Relaxed point defects in Sc4GaAg2Al (P4/mmm)

Each is one defect in a periodic cell, named by the atoms that it adds and removes. Nearby atoms may have rearranged, and its site needn't be the most stable one. Unless it was free, the lattice is the bulk crystal's, which may come from another functional.

One Ga vacancy (Ag12Al6Ga5Sc24), relaxed in r2SCAN:
47
Lattice="-4.8089 -4.8089 6.8074 4.8089 4.8089 6.8074 -14.4266 0 0" pbc="T T T"
Sc -12.071 0.001 1.65
Sc -7.213 0 1.683
Sc -2.355 -0.001 1.65
Al -12.033 -2.39 3.401
Al -2.404 -2.404 3.404
Ag -9.646 0.024 3.402
Ag -4.781 -0.024 3.402
Ag 0 0 3.436
Al -2.394 2.39 3.401
Al 2.404 2.404 3.404
Sc -14.424 -2.395 5.127
Sc -9.621 -2.421 5.114
Sc -12.02 0.003 5.138
Sc -7.213 0 5.1
Sc -2.407 -0.003 5.138
Sc -4.806 2.421 5.114
Sc -0.003 2.395 5.127
Sc -4.807 -2.433 5.163
Sc -9.62 2.433 5.163
Ga -14.436 -4.798 6.807
Ag -16.799 -2.402 6.807
Ag -12.015 -2.41 6.807
Ag -7.251 -2.365 6.807
Ga -9.591 -0.033 6.807
Ga -4.836 0.033 6.807
Ga 0 0 6.807
Ag -7.175 2.365 6.807
Ag -2.411 2.41 6.807
Ag 2.372 2.402 6.807
Ga 0.009 4.798 6.807
Sc -14.424 -2.395 8.487
Sc -9.621 -2.421 8.501
Sc -4.807 -2.433 8.451
Sc -12.02 0.003 8.477
Sc -7.213 0 8.515
Sc -2.407 -0.003 8.477
Sc -9.62 2.433 8.451
Sc -4.806 2.421 8.501
Sc -0.003 2.395 8.487
Al -12.033 -2.39 10.214
Ag -9.646 0.024 10.213
Ag -4.781 -0.024 10.213
Ag 0 0 10.179
Al -2.394 2.39 10.214
Sc -7.213 0 11.931
Sc -12.071 0.001 11.964
Sc -2.355 -0.001 11.964
